Relaxed structures: InOCl on WS2

In the stack, the two sheets are strained by up to about 3% to share a cell.

The stack (Cl22In22O22S36W18), relaxed in r2SCAN+rVV10:
120
Lattice="11.3952 0 0 -1.9674 13.8482 0 0 0 26.0879" pbc="T T F"
S 4.817 0.255 7.004
S 7.874 1.024 7.003
S 10.928 1.792 7.002
S 2.59 2.563 7.002
S 5.646 3.331 7.005
S 8.702 4.101 7.004
S 0.362 4.87 7
S 3.42 5.639 7.003
S 6.474 6.409 7.004
S 9.53 7.179 7.003
S 1.193 7.949 7.001
S 4.248 8.716 7.004
S 7.303 9.487 7.003
S -1.036 10.255 7.002
S 2.022 11.026 7.003
S 5.076 11.793 7.003
S 8.133 12.563 7.003
S -0.207 13.334 7.001
W -0.001 0.004 8.562
W 3.057 0.774 8.562
W 6.113 1.542 8.565
W 9.169 2.312 8.564
W 0.83 3.081 8.561
W 3.884 3.851 8.565
W 6.941 4.62 8.565
W 9.997 5.39 8.562
W 1.659 6.158 8.56
W 4.714 6.928 8.566
W 7.771 7.697 8.564
W -0.569 8.466 8.561
W 2.488 9.236 8.564
W 5.544 10.005 8.565
W 8.599 10.775 8.564
W 0.261 11.544 8.56
W 3.316 12.314 8.565
W 6.373 13.082 8.564
S 4.815 0.255 10.128
S 7.874 1.022 10.124
S 10.932 1.795 10.123
S 2.587 2.561 10.123
S 5.645 3.332 10.126
S 8.702 4.1 10.125
S 0.364 4.872 10.114
S 3.418 5.641 10.128
S 6.475 6.409 10.124
S 9.532 7.179 10.126
S 1.189 7.946 10.117
S 4.247 8.718 10.128
S 7.304 9.485 10.127
S -1.033 10.257 10.118
S 2.018 11.025 10.125
S 5.076 11.795 10.126
S 8.134 12.564 10.128
S -0.208 13.333 10.113
Cl 10.06 0.798 13.47
Cl 6.775 2.059 13.469
Cl 3.491 3.318 13.471
Cl 0.201 4.574 13.479
Cl 8.31 5.836 13.469
Cl 5.023 7.094 13.468
Cl 1.741 8.356 13.476
Cl 9.843 9.609 13.475
Cl 6.559 10.872 13.469
Cl 3.274 12.13 13.469
Cl -0.012 13.389 13.479
In 0.31 0.17 15.28
In 8.418 1.429 15.279
In 5.132 2.689 15.279
In 1.846 3.947 15.281
In 9.953 5.206 15.28
In 6.667 6.464 15.278
In 3.382 7.724 15.279
In 0.094 8.982 15.28
In 8.201 10.241 15.279
In 4.916 11.501 15.278
In 1.631 12.76 15.28
O 4.365 0.8 15.905
O 1.078 2.059 15.904
O 9.186 3.317 15.905
O 5.9 4.576 15.905
O 2.613 5.835 15.904
O -0.674 7.094 15.904
O 7.434 8.353 15.904
O 4.149 9.613 15.905
O 0.862 10.871 15.904
O 8.97 12.13 15.904
O 5.683 13.389 15.905
O 10.063 0.799 16.659
O 6.775 2.059 16.659
O 3.489 3.317 16.659
O 0.202 4.576 16.66
O 8.311 5.835 16.658
O 5.024 7.094 16.659
O 1.737 8.353 16.66
O 9.846 9.612 16.66
O 6.56 10.871 16.659
O 3.273 12.13 16.658
O -0.014 13.389 16.66
In 6.007 0.17 17.286
In 2.72 1.429 17.285
In 10.829 2.688 17.285
In 7.543 3.947 17.286
In 4.256 5.206 17.286
In 0.97 6.465 17.285
In 9.079 7.724 17.285
In 5.792 8.982 17.286
In 2.505 10.242 17.285
In -0.782 11.501 17.285
In 7.327 12.759 17.286
Cl 4.365 0.8 19.092
Cl 1.078 2.059 19.092
Cl 9.186 3.317 19.092
Cl 5.899 4.577 19.092
Cl 2.614 5.836 19.092
Cl -0.674 7.095 19.091
Cl 7.435 8.353 19.091
Cl 4.148 9.612 19.091
Cl 0.861 10.872 19.091
Cl 8.971 12.13 19.092
Cl 5.684 13.389 19.092
